Relaxed structures from a DFT study of these cases:
- a C dangling bond (backed by three Si, a C adatom over a second-layer C) with added H near the interface of SiO2 on the polar faces of 4H-SiC (model 2)
- a C dangling bond (backed by three Si, a C adatom over a second-layer C) near the interface of SiO2 on the polar faces of 4H-SiC (model 2)

They can include metastable forms and reference structures, such as a clean host or a free molecule. Learned potentials proposed many of the starting structures, and made any amorphous part.

A periodic cell (C91H8O62Si119, charge +1, net moment 1 μB), relaxed in r2SCAN:
280
Lattice="11.0972 0 0 -0.4268 11.089 0 -0.5752 0.4311 25.8088" pbc="T T T"
C 1.588 0.622 0.668
C 9.682 1.324 0.65
C 3.687 2.869 0.689
C 8.818 4.264 0.72
C 5.82 5.071 0.689
C 2.789 5.8 0.71
C 4.959 7.995 0.742
C 7.069 10.175 0.659
C 4.123 10.98 0.671
C 6.687 2.066 0.757
C 0.702 3.564 0.798
C -0.188 6.51 0.763
C 7.954 7.258 0.758
C 1.955 8.737 0.761
C 10.095 9.478 0.764
Si 6.25 0.363 1.349
Si 3.262 1.142 1.328
Si 0.283 1.829 1.335
Si 8.395 2.549 1.335
Si 5.397 3.315 1.308
Si 7.546 5.528 1.331
Si 4.504 6.289 1.332
Si 3.674 9.228 1.297
Si 0.704 9.993 1.329
Si 8.807 10.707 1.286
Si 2.401 4.076 1.37
Si 10.505 4.784 1.392
Si 1.522 7.024 1.37
Si 9.65 7.759 1.363
Si 6.656 8.462 1.358
C 6.247 0.353 3.231
C 3.265 1.112 3.221
C 0.273 1.83 3.231
C 8.39 2.565 3.23
C 5.398 3.327 3.211
C 7.528 5.526 3.23
C 4.527 6.272 3.228
C 6.669 8.486 3.244
C 3.683 9.248 3.208
C 0.697 9.987 3.227
C 8.789 10.708 3.199
C 2.406 4.061 3.253
C 10.511 4.791 3.269
C 1.544 7.018 3.254
C 9.658 7.753 3.251
Si 10.086 9.483 3.849
Si 1.555 0.609 3.865
Si 9.662 1.335 3.854
Si 6.677 2.086 3.851
Si 3.694 2.834 3.865
Si 0.698 3.557 3.878
Si 8.803 4.291 3.871
Si 5.818 5.044 3.855
Si 2.827 5.784 3.875
Si -0.159 6.523 3.881
Si 7.953 7.252 3.865
Si 4.956 8.001 3.851
Si 1.975 8.752 3.855
Si 7.099 10.209 3.858
Si 4.111 10.959 3.856
C 9.665 1.345 5.742
C 6.667 2.093 5.74
C 5.813 5.039 5.744
C 7.952 7.253 5.747
C 4.953 7.999 5.736
C 1.973 8.749 5.743
C 10.088 9.487 5.738
C 7.099 10.223 5.739
C 4.106 10.965 5.742
C 1.553 0.614 5.755
C 3.687 2.828 5.756
C 0.697 3.562 5.766
C 8.802 4.294 5.755
C 2.826 5.779 5.756
C -0.154 6.521 5.761
Si 10.941 0.116 6.388
Si 7.956 0.867 6.368
Si 4.967 1.596 6.39
Si 1.981 2.334 6.4
Si 10.087 3.067 6.395
Si 7.094 3.813 6.393
Si 4.109 4.554 6.396
Si 1.124 5.288 6.403
Si 9.241 6.016 6.38
Si 6.239 6.762 6.369
Si 3.242 7.505 6.373
Si 0.268 8.249 6.385
Si 8.384 8.985 6.363
Si 5.385 9.726 6.364
Si 2.402 10.468 6.389
C 8.383 8.987 8.244
C 5.382 9.725 8.247
C 7.956 0.883 8.25
C 4.967 1.599 8.29
C 1.978 2.336 8.298
C 10.088 3.072 8.294
C 7.093 3.819 8.293
C 4.105 4.556 8.296
C 1.125 5.288 8.303
C 9.252 6.009 8.261
C 6.239 6.761 8.254
C 3.228 7.502 8.253
C 0.266 8.249 8.282
C 2.399 10.47 8.286
C -0.588 11.207 8.286
Si 7.97 7.243 8.838
Si 4.93 7.987 8.845
Si 7.101 10.245 8.829
Si 1.542 0.613 8.924
Si 9.656 1.353 8.921
Si 6.675 2.095 8.923
Si 3.685 2.832 8.93
Si 0.696 3.567 8.935
Si 8.804 4.301 8.926
Si 5.809 5.051 8.927
Si 2.825 5.79 8.937
Si -0.154 6.524 8.926
Si 1.971 8.743 8.912
Si 10.079 9.478 8.906
Si 4.112 10.957 8.904
C 7.981 7.23 10.683
C 4.921 7.973 10.697
C 7.107 10.25 10.672
C 1.539 0.614 10.816
C 9.656 1.347 10.82
C 6.682 2.09 10.825
C 3.687 2.832 10.82
C 0.695 3.57 10.829
C 8.8 4.302 10.823
C 5.807 5.046 10.832
C 2.825 5.794 10.845
C -0.15 6.528 10.826
C 1.981 8.746 10.801
C 10.082 9.471 10.799
C 4.12 10.952 10.791
Si 6.666 8.489 11.119
Si 6.268 0.345 11.412
Si 3.258 1.097 11.429
Si 7.519 5.562 11.428
Si 9.635 7.744 11.429
Si 3.704 9.216 11.417
Si 0.697 9.969 11.441
Si 8.782 10.698 11.411
Si 0.256 1.853 11.477
Si 8.386 2.578 11.491
Si 5.394 3.311 11.479
Si 2.402 4.066 11.477
Si 10.504 4.804 11.462
Si 4.532 6.29 11.482
Si 1.553 7.046 11.489
C 6.664 8.476 12.844
C 6.298 0.312 13.319
C 3.268 1.082 13.309
C 10.493 4.818 13.349
C 7.503 5.593 13.323
C 3.753 9.21 13.321
C 0.701 9.966 13.334
C 8.764 10.66 13.305
C 0.241 1.862 13.398
C 8.399 2.578 13.43
C 5.403 3.286 13.398
C 2.407 4.069 13.376
C 1.552 7.084 13.409
C 9.604 7.742 13.358
C 4.545 6.298 13.467
Si 7.046 9.971 13.845
Si 1.543 0.614 13.929
Si 7.776 7.424 13.864
Si 5.202 8.064 13.888
Si 10.074 9.453 13.887
Si 4.163 10.945 13.861
Si 9.647 1.259 14.019
Si 6.701 2.02 14.003
Si 3.672 2.794 13.967
Si 0.678 3.606 14.01
Si 8.78 4.367 13.978
Si 5.839 5.034 13.978
Si -0.181 6.546 13.974
Si 2.049 8.831 14.033
Si 2.799 5.81 14.053
C 6.681 8.502 15.165
H 1.51 0.615 15.395
O 9.976 9.425 15.515
O 4.257 10.891 15.489
O 9.716 0.904 15.645
O 6.762 1.883 15.631
O 3.592 2.675 15.588
O 8.626 4.526 15.615
O 6.018 5.03 15.61
O -0.057 6.416 15.608
O 0.684 3.872 15.651
O 2.498 5.756 15.691
O 2.231 9.231 15.665
Si 1.004 5.365 16.28
H 6.699 8.516 16.25
Si 3.176 10.274 16.526
Si 9.596 10.623 16.51
Si 7.33 4.825 16.555
Si 3.567 2.044 17.069
O 2.923 0.533 17.164
Si 6.592 2.12 17.224
O 8.329 10.203 17.45
O 7.543 6.09 17.512
O -0.241 10.8 17.496
O 5.061 1.923 17.648
O 7.063 3.615 17.567
O 4.035 9.546 17.672
O 0.83 5.48 17.875
O 2.768 3.104 17.998
O 7.499 1.21 18.162
O 5.791 7.721 18.453
Si 7.926 11.092 18.757
O 0.744 1.833 18.862
Si 6.911 6.647 18.887
Si 4.49 8.573 18.857
Si 0.174 0.371 18.964
O 3.28 7.548 19.084
Si 1.925 2.783 19.344
O 9.732 0.455 19.468
Si 0.543 5.409 19.473
O 8.101 7.462 19.588
O 6.34 5.496 19.905
O 10.109 5.775 19.879
O -0.502 8.365 19.928
O 7.063 10.381 19.909
O 1.092 3.994 19.99
O 0.682 10.655 20.016
O 3.778 5.237 20.296
Si 9.504 7.225 20.313
O 4.762 9.332 20.267
O 5.311 0.8 20.361
O 2.927 2.112 20.413
O 1.41 6.442 20.359
Si 2.992 6.643 20.376
Si 5.696 10.557 20.752
Si 5.229 4.838 20.894
Si 0.198 9.438 20.934
Si 4.356 1.859 21.109
O 5.231 3.23 21.08
O 3.494 7.381 21.721
O 1.401 8.863 21.826
O 9.179 7.455 21.893
O 10.143 9.906 21.981
O 6.028 10.617 22.344
O 5.379 5.429 22.405
O 3.993 1.209 22.558
Si 2.704 8.417 22.654
Si 9.353 8.78 22.816
O 3.553 9.718 23.095
O 8.013 9.409 23.425
Si 6.998 10.648 23.631
Si 3.102 11.179 23.616
O 8.134 1.01 23.774
Si 5.505 4.704 23.834
O 1.488 11.058 23.868
O 4.582 3.37 24.036
O 7.018 4.187 23.96
O 2.435 7.639 24.045
O -0.425 1.141 24.082
O 1.891 2.496 24.122
O 2.704 4.939 24.054
O 10.237 8.312 24.093
O 9.369 3.38 24.202
O 0.443 6.017 24.231
O 8.952 6.02 24.208
Si 1.091 1.158 24.613
Si 9.284 1.808 24.588
Si 3.071 3.47 24.645
Si 8.389 4.585 24.683
Si 1.987 6.228 24.679
Si 10.253 6.833 24.739
O 5.226 5.771 25.047
O 6.233 10.384 25.045
O 4.157 0.549 25.05
H 6.106 2.44 25.473
H 0.124 4.017 25.512
H 7.358 7.714 25.47
H 4.42 8.414 25.456
H 1.345 9.153 25.476
H 9.546 9.864 25.481

A periodic cell (C91H8O62Si119, charge +2), relaxed in r2SCAN:
280
Lattice="11.0972 0 0 -0.4268 11.089 0 -0.5752 0.4311 25.8088" pbc="T T T"
C 1.587 0.621 0.683
C 9.682 1.322 0.666
C 3.688 2.869 0.702
C 8.82 4.264 0.734
C 5.82 5.071 0.704
C 2.792 5.802 0.724
C 7.073 10.178 0.685
C 4.122 10.985 0.694
C 6.687 2.065 0.774
C 0.704 3.564 0.813
C -0.186 6.512 0.775
C 7.957 7.257 0.774
C 4.964 7.997 0.76
C 1.96 8.739 0.78
C 10.099 9.478 0.782
Si 3.266 1.137 1.335
Si 0.283 1.826 1.343
Si 8.396 2.546 1.343
Si 5.401 3.313 1.316
Si 7.549 5.527 1.338
Si 4.51 6.29 1.339
Si 3.682 9.229 1.307
Si 0.708 9.991 1.339
Si 8.808 10.701 1.297
Si 6.254 0.355 1.353
Si 2.405 4.075 1.376
Si 10.508 4.784 1.397
Si 1.526 7.025 1.378
Si 9.653 7.758 1.373
Si 6.663 8.463 1.369
C 3.267 1.111 3.238
C 0.272 1.83 3.245
C 8.39 2.567 3.246
C 5.401 3.328 3.228
C 7.528 5.529 3.245
C 4.529 6.276 3.245
C 3.685 9.248 3.227
C 0.698 9.986 3.246
C 8.789 10.707 3.219
C 6.249 0.351 3.25
C 2.409 4.063 3.266
C 10.512 4.793 3.28
C 1.544 7.019 3.269
C 9.657 7.754 3.268
C 6.671 8.487 3.264
Si 1.556 0.611 3.865
Si 9.66 1.335 3.858
Si 6.678 2.085 3.854
Si 3.694 2.834 3.864
Si 0.699 3.559 3.875
Si 8.804 4.295 3.871
Si 5.817 5.047 3.857
Si 2.828 5.788 3.878
Si -0.161 6.524 3.883
Si 7.952 7.256 3.873
Si 4.957 8.005 3.859
Si 1.977 8.752 3.859
Si 10.084 9.485 3.856
Si 7.097 10.211 3.865
Si 4.112 10.96 3.861
C 1.554 0.613 5.765
C 9.661 1.343 5.761
C 6.672 2.088 5.759
C 3.688 2.828 5.765
C 0.7 3.562 5.771
C 8.804 4.3 5.767
C 5.814 5.043 5.759
C 2.828 5.784 5.773
C -0.156 6.521 5.776
C 7.952 7.257 5.772
C 4.958 8.001 5.762
C 1.978 8.745 5.761
C 10.087 9.484 5.761
C 7.1 10.219 5.766
C 4.11 10.96 5.764
Si 10.943 0.117 6.384
Si 7.953 0.856 6.38
Si 4.966 1.597 6.385
Si 1.981 2.334 6.393
Si 10.089 3.071 6.383
Si 7.096 3.814 6.382
Si 4.108 4.553 6.39
Si 1.123 5.289 6.395
Si 9.236 6.024 6.387
Si 6.24 6.765 6.377
Si 3.251 7.509 6.384
Si 0.271 8.248 6.381
Si 8.381 8.987 6.378
Si 5.39 9.725 6.378
Si 2.401 10.468 6.385
C 7.953 0.861 8.297
C 4.966 1.598 8.297
C 1.978 2.334 8.303
C 10.091 3.076 8.287
C 7.097 3.819 8.29
C 4.103 4.552 8.3
C 1.123 5.289 8.303
C 9.241 6.023 8.294
C 6.241 6.763 8.284
C 3.248 7.506 8.291
C 0.274 8.244 8.289
C 8.38 8.988 8.29
C 5.39 9.722 8.295
C 2.397 10.467 8.293
C -0.584 11.205 8.294
Si 1.545 0.613 8.916
Si 9.668 1.361 8.896
Si 6.674 2.103 8.898
Si 3.683 2.828 8.919
Si 0.699 3.566 8.919
Si 8.81 4.298 8.903
Si 5.807 5.04 8.905
Si 2.823 5.784 8.921
Si -0.15 6.522 8.915
Si 7.957 7.251 8.87
Si 4.954 7.986 8.881
Si 1.976 8.741 8.905
Si 10.097 9.473 8.889
Si 7.099 10.222 8.877
Si 4.102 10.958 8.889
C 1.537 0.613 10.825
C 9.671 1.371 10.799
C 6.683 2.113 10.804
C 3.682 2.827 10.824
C 0.696 3.573 10.822
C 8.81 4.295 10.806
C 5.802 5.036 10.816
C 2.815 5.787 10.834
C -0.147 6.526 10.828
C 7.959 7.242 10.768
C 4.952 7.972 10.788
C 1.985 8.744 10.809
C 10.104 9.46 10.794
C 7.1 10.219 10.839
C 4.099 10.951 10.791
Si 6.66 8.435 11.307
Si 8.877 10.733 11.344
Si 6.204 0.416 11.352
Si 3.245 1.101 11.433
Si 10.511 4.8 11.448
Si 7.519 5.516 11.389
Si 4.513 6.248 11.449
Si 9.658 7.735 11.418
Si 3.69 9.217 11.414
Si 0.712 9.969 11.442
Si 0.271 1.866 11.467
Si 8.393 2.583 11.467
Si 5.384 3.314 11.462
Si 2.398 4.059 11.464
Si 1.557 7.04 11.479
C 6.695 8.571 13.206
C 8.864 10.736 13.241
C 6.243 0.422 13.266
C 3.268 1.072 13.326
C 10.498 4.817 13.344
C 7.496 5.533 13.266
C 3.73 9.214 13.331
C 0.691 9.965 13.348
Si 7.134 10.312 13.269
C 0.259 1.88 13.396
C 8.404 2.582 13.42
C 5.391 3.299 13.387
C 2.403 4.059 13.367
C 4.516 6.243 13.407
C 1.561 7.082 13.407
C 9.631 7.733 13.365
Si 7.907 7.227 13.827
Si 1.537 0.62 13.945
Si 4.994 7.956 13.861
Si 10.074 9.455 13.891
Si 4.155 10.947 13.881
Si 9.683 1.317 14.019
Si 6.695 2.089 14.008
Si 3.666 2.795 13.97
Si 0.686 3.611 14.011
Si 8.795 4.351 13.965
Si 5.826 5.021 13.965
Si 2.774 5.781 14.041
Si -0.15 6.528 13.977
Si 2.018 8.83 14.051
C 6.579 8.063 14.838
H 1.487 0.619 15.408
H 6.808 8.867 15.542
O 9.871 9.424 15.499
O 4.315 10.831 15.493
O 9.709 0.914 15.623
O 6.755 1.892 15.62
O 3.604 2.686 15.587
O 0.686 3.875 15.649
O 8.609 4.564 15.588
O 6.008 5.034 15.586
O -0.041 6.417 15.608
O 2.507 5.748 15.68
O 2.235 9.236 15.666
Si 1.015 5.361 16.297
Si 7.316 4.848 16.55
Si 3.194 10.268 16.541
Si 9.559 10.635 16.512
O 2.934 0.539 17.122
Si 3.566 2.057 17.074
Si 6.591 2.132 17.226
O 8.274 10.223 17.42
O 7.056 3.632 17.545
O 7.523 6.116 17.492
O -0.263 10.78 17.472
O 5.062 1.92 17.639
O 4.026 9.54 17.691
O 0.838 5.482 17.881
O 2.761 3.107 17.995
O 7.512 1.238 18.157
O 5.787 7.732 18.438
O 0.76 1.804 18.825
Si 7.907 11.099 18.761
Si 6.901 6.657 18.89
Si 4.485 8.564 18.884
Si 0.175 0.349 18.953
O 3.277 7.538 19.1
Si 1.917 2.769 19.346
O 9.73 0.439 19.443
Si 0.535 5.4 19.487
O 8.102 7.462 19.577
O 6.327 5.498 19.892
O 10.098 5.769 19.87
O -0.498 8.351 19.923
O 7.043 10.39 19.903
O 1.062 3.969 19.976
O 0.681 10.631 19.994
O 3.774 5.228 20.304
Si 9.5 7.221 20.318
O 4.765 9.321 20.285
O 5.293 0.79 20.361
O 2.924 2.105 20.405
O 1.407 6.422 20.372
Si 2.989 6.633 20.398
Si 5.686 10.559 20.774
Si 5.227 4.833 20.903
Si 0.202 9.422 20.935
Si 4.349 1.855 21.12
O 5.229 3.223 21.068
O 3.494 7.374 21.735
O 1.41 8.855 21.819
O 9.173 7.453 21.892
O 10.145 9.897 21.973
O 5.386 5.421 22.409
O 6.029 10.626 22.355
O 3.983 1.209 22.564
Si 2.707 8.418 22.669
Si 9.352 8.778 22.821
O 3.551 9.723 23.097
O 8.011 9.411 23.416
Si 3.098 11.181 23.634
Si 6.999 10.649 23.65
O 8.134 1.011 23.785
Si 5.506 4.703 23.848
O 1.483 11.056 23.876
O 4.582 3.371 24.041
O 7.019 4.189 23.97
O -0.426 1.139 24.096
O 1.891 2.494 24.136
O 2.704 4.939 24.066
O 2.433 7.641 24.057
O 10.237 8.311 24.094
O 9.37 3.38 24.217
O 0.445 6.019 24.243
O 8.954 6.021 24.219
Si 1.09 1.156 24.627
Si 9.283 1.807 24.603
Si 3.071 3.468 24.658
Si 8.39 4.585 24.696
Si 1.989 6.227 24.693
Si 10.254 6.834 24.751
O 4.153 0.553 25.061
O 5.223 5.772 25.057
O 6.241 10.375 25.059
H 6.107 2.439 25.49
H 0.127 4.015 25.527
H 7.36 7.716 25.486
H 4.426 8.419 25.473
H 1.35 9.157 25.494
H 9.55 9.865 25.499

A periodic cell (C91H8O62Si119, charge +1, net moment 1 μB), relaxed in r2SCAN:
280
Lattice="11.0972 0 0 -0.4268 11.089 0 -0.5752 0.4311 25.8088" pbc="T T T"
C 1.588 0.623 0.681
C 9.682 1.323 0.664
C 3.689 2.871 0.7
C 8.819 4.264 0.732
C 5.82 5.072 0.703
C 2.792 5.804 0.721
C 7.073 10.178 0.683
C 4.122 10.986 0.691
C 6.687 2.066 0.772
C 0.704 3.565 0.811
C -0.186 6.513 0.773
C 7.957 7.258 0.772
C 4.963 7.998 0.757
C 1.96 8.741 0.777
C 10.1 9.478 0.779
Si 3.266 1.138 1.336
Si 0.284 1.827 1.344
Si 8.396 2.547 1.344
Si 5.402 3.315 1.317
Si 7.548 5.528 1.339
Si 4.51 6.292 1.341
Si 3.682 9.23 1.308
Si 0.708 9.992 1.341
Si 8.808 10.701 1.298
Si 6.255 0.356 1.354
Si 2.405 4.077 1.378
Si 10.508 4.784 1.399
Si 1.526 7.027 1.38
Si 9.653 7.759 1.374
Si 6.663 8.464 1.37
C 6.249 0.352 3.247
C 3.267 1.112 3.235
C 0.272 1.831 3.243
C 8.391 2.567 3.243
C 5.401 3.329 3.225
C 7.529 5.529 3.242
C 4.529 6.276 3.243
C 3.686 9.248 3.224
C 0.698 9.986 3.244
C 8.79 10.707 3.215
C 2.409 4.064 3.264
C 10.512 4.794 3.278
C 1.544 7.02 3.268
C 9.657 7.754 3.266
C 6.671 8.487 3.261
Si 1.556 0.612 3.869
Si 9.66 1.335 3.861
Si 6.678 2.085 3.857
Si 3.695 2.835 3.867
Si 0.699 3.559 3.878
Si 8.804 4.295 3.875
Si 5.817 5.048 3.861
Si 2.828 5.789 3.882
Si -0.161 6.525 3.888
Si 7.952 7.256 3.876
Si 4.958 8.005 3.862
Si 1.978 8.753 3.864
Si 10.085 9.485 3.859
Si 7.098 10.211 3.868
Si 4.113 10.961 3.863
C 1.555 0.613 5.763
C 9.663 1.343 5.756
C 6.672 2.088 5.754
C 3.689 2.827 5.763
C 0.7 3.563 5.769
C 8.804 4.301 5.766
C 5.815 5.043 5.757
C 2.828 5.785 5.772
C -0.157 6.522 5.775
C 7.952 7.256 5.767
C 4.958 8.001 5.757
C 1.979 8.746 5.761
C 10.088 9.484 5.756
C 7.1 10.218 5.76
C 4.11 10.961 5.759
Si 10.943 0.116 6.389
Si 7.954 0.856 6.383
Si 4.968 1.596 6.39
Si 1.981 2.334 6.396
Si 10.088 3.069 6.387
Si 7.096 3.813 6.386
Si 4.109 4.553 6.393
Si 1.123 5.29 6.399
Si 9.234 6.026 6.394
Si 6.241 6.767 6.383
Si 3.254 7.51 6.391
Si 0.272 8.25 6.388
Si 8.382 8.986 6.38
Si 5.389 9.725 6.381
Si 2.403 10.469 6.391
C 7.954 0.86 8.285
C 4.968 1.596 8.295
C 1.978 2.334 8.299
C 10.091 3.074 8.284
C 7.097 3.817 8.287
C 4.103 4.552 8.295
C 1.122 5.29 8.301
C 9.239 6.026 8.296
C 6.242 6.764 8.285
C 3.253 7.507 8.294
C 0.274 8.246 8.289
C 8.383 8.985 8.277
C 5.388 9.72 8.281
C 2.4 10.469 8.293
C -0.585 11.204 8.293
Si 1.545 0.611 8.919
Si 9.663 1.356 8.905
Si 6.678 2.096 8.908
Si 3.685 2.826 8.919
Si 0.698 3.565 8.92
Si 8.81 4.297 8.906
Si 5.809 5.04 8.906
Si 2.824 5.785 8.923
Si -0.151 6.524 8.92
Si 7.955 7.259 8.886
Si 4.962 7.992 8.897
Si 1.978 8.743 8.912
Si 10.091 9.474 8.901
Si 7.099 10.218 8.881
Si 4.11 10.955 8.901
C 1.54 0.613 10.821
C 9.665 1.362 10.799
C 6.686 2.101 10.804
C 3.683 2.825 10.817
C 0.695 3.571 10.818
C 8.811 4.296 10.801
C 5.802 5.033 10.807
C 2.816 5.787 10.828
C -0.147 6.528 10.828
C 7.952 7.255 10.781
C 4.965 7.979 10.802
C 1.985 8.746 10.81
C 10.092 9.466 10.799
C 7.101 10.216 10.774
C 4.114 10.95 10.796
Si 6.252 0.378 11.388
Si 3.256 1.094 11.428
Si 10.511 4.801 11.445
Si 7.519 5.521 11.383
Si 4.518 6.251 11.444
Si 9.654 7.742 11.424
Si 6.674 8.487 11.361
Si 3.696 9.22 11.421
Si 0.703 9.97 11.44
Si 8.821 10.721 11.379
Si 0.265 1.858 11.462
Si 8.393 2.578 11.465
Si 5.39 3.305 11.454
Si 2.4 4.058 11.458
Si 1.558 7.043 11.477
C 8.854 10.739 13.237
C 6.258 0.419 13.263
C 3.268 1.074 13.318
C 10.499 4.819 13.34
C 7.497 5.522 13.252
C 6.705 8.603 13.262
C 3.733 9.215 13.339
C 0.694 9.966 13.343
C 0.264 1.883 13.389
C 8.406 2.582 13.416
C 5.387 3.303 13.374
C 2.402 4.059 13.36
C 4.512 6.237 13.39
C 1.562 7.083 13.404
C 9.63 7.734 13.37
Si 7.895 7.223 13.813
Si 5.007 7.947 13.848
Si 7.145 10.34 13.831
Si 1.54 0.62 13.933
Si 10.065 9.472 13.88
Si 4.172 10.959 13.869
Si 9.689 1.306 14.004
Si 6.685 2.084 13.986
Si 3.667 2.795 13.956
Si 0.686 3.611 14.001
Si 8.793 4.347 13.953
Si 5.826 5.019 13.952
Si 2.778 5.782 14.027
Si -0.153 6.534 13.972
Si 2.022 8.836 14.045
C 6.55 7.928 14.887
H 1.495 0.622 15.397
O 9.899 9.429 15.499
O 4.301 10.851 15.492
O 9.73 0.931 15.626
O 6.743 1.924 15.609
O 3.599 2.689 15.578
O 0.691 3.874 15.643
O 8.614 4.571 15.58
O 6.003 5.003 15.578
O -0.037 6.417 15.605
H 6.775 8.712 15.614
O 2.514 5.747 15.671
O 2.229 9.239 15.669
Si 1.022 5.361 16.281
Si 7.317 4.842 16.533
Si 3.187 10.277 16.529
Si 9.56 10.641 16.498
O 2.934 0.547 17.132
Si 3.567 2.064 17.061
Si 6.591 2.141 17.211
O 8.293 10.217 17.432
O 7.079 3.632 17.548
O 7.51 6.114 17.479
O -0.266 10.79 17.475
O 5.062 1.947 17.639
O 4.018 9.551 17.689
O 0.847 5.483 17.871
O 2.759 3.113 17.988
O 7.495 1.227 18.144
O 5.79 7.743 18.435
O 0.753 1.817 18.834
Si 7.908 11.104 18.751
Si 0.166 0.361 18.948
Si 6.898 6.658 18.875
Si 4.487 8.576 18.872
O 3.285 7.541 19.094
Si 1.92 2.776 19.337
O 9.723 0.461 19.445
Si 0.542 5.406 19.471
O 8.102 7.455 19.568
O 6.321 5.506 19.887
O 10.105 5.771 19.861
O -0.502 8.357 19.92
O 7.049 10.396 19.904
O 1.074 3.981 19.975
O 0.67 10.644 19.997
O 3.77 5.232 20.307
Si 9.5 7.22 20.307
O 4.765 9.329 20.28
O 5.298 0.797 20.36
O 2.925 2.111 20.401
O 1.408 6.434 20.36
Si 2.989 6.64 20.39
Si 5.69 10.563 20.766
Si 5.226 4.839 20.898
Si 0.194 9.43 20.93
Si 4.35 1.86 21.114
O 5.229 3.229 21.069
O 3.49 7.381 21.73
O 1.403 8.862 21.816
O 9.171 7.45 21.883
O 10.137 9.897 21.972
O 5.387 5.426 22.406
O 6.028 10.627 22.351
O 3.982 1.213 22.559
Si 2.7 8.422 22.663
Si 9.347 8.773 22.815
O 3.546 9.726 23.093
O 8.004 9.402 23.41
Si 6.997 10.646 23.646
Si 3.097 11.186 23.63
O 8.139 1.005 23.781
Si 5.506 4.707 23.845
O 1.482 11.061 23.871
O 4.58 3.374 24.037
O 7.018 4.191 23.966
O -0.425 1.143 24.093
O 1.891 2.498 24.134
O 2.703 4.942 24.064
O 2.429 7.644 24.051
O 10.233 8.308 24.088
O 9.366 3.378 24.213
O 0.444 6.02 24.241
O 8.954 6.019 24.216
Si 1.09 1.16 24.628
Si 9.283 1.806 24.604
Si 3.071 3.471 24.658
Si 8.389 4.585 24.696
Si 1.988 6.23 24.693
Si 10.253 6.834 24.751
O 4.153 0.555 25.057
O 5.223 5.774 25.055
O 6.241 10.376 25.055
H 6.107 2.44 25.487
H 0.127 4.016 25.525
H 7.36 7.717 25.484
H 4.426 8.419 25.471
H 1.35 9.158 25.492
H 9.551 9.865 25.496
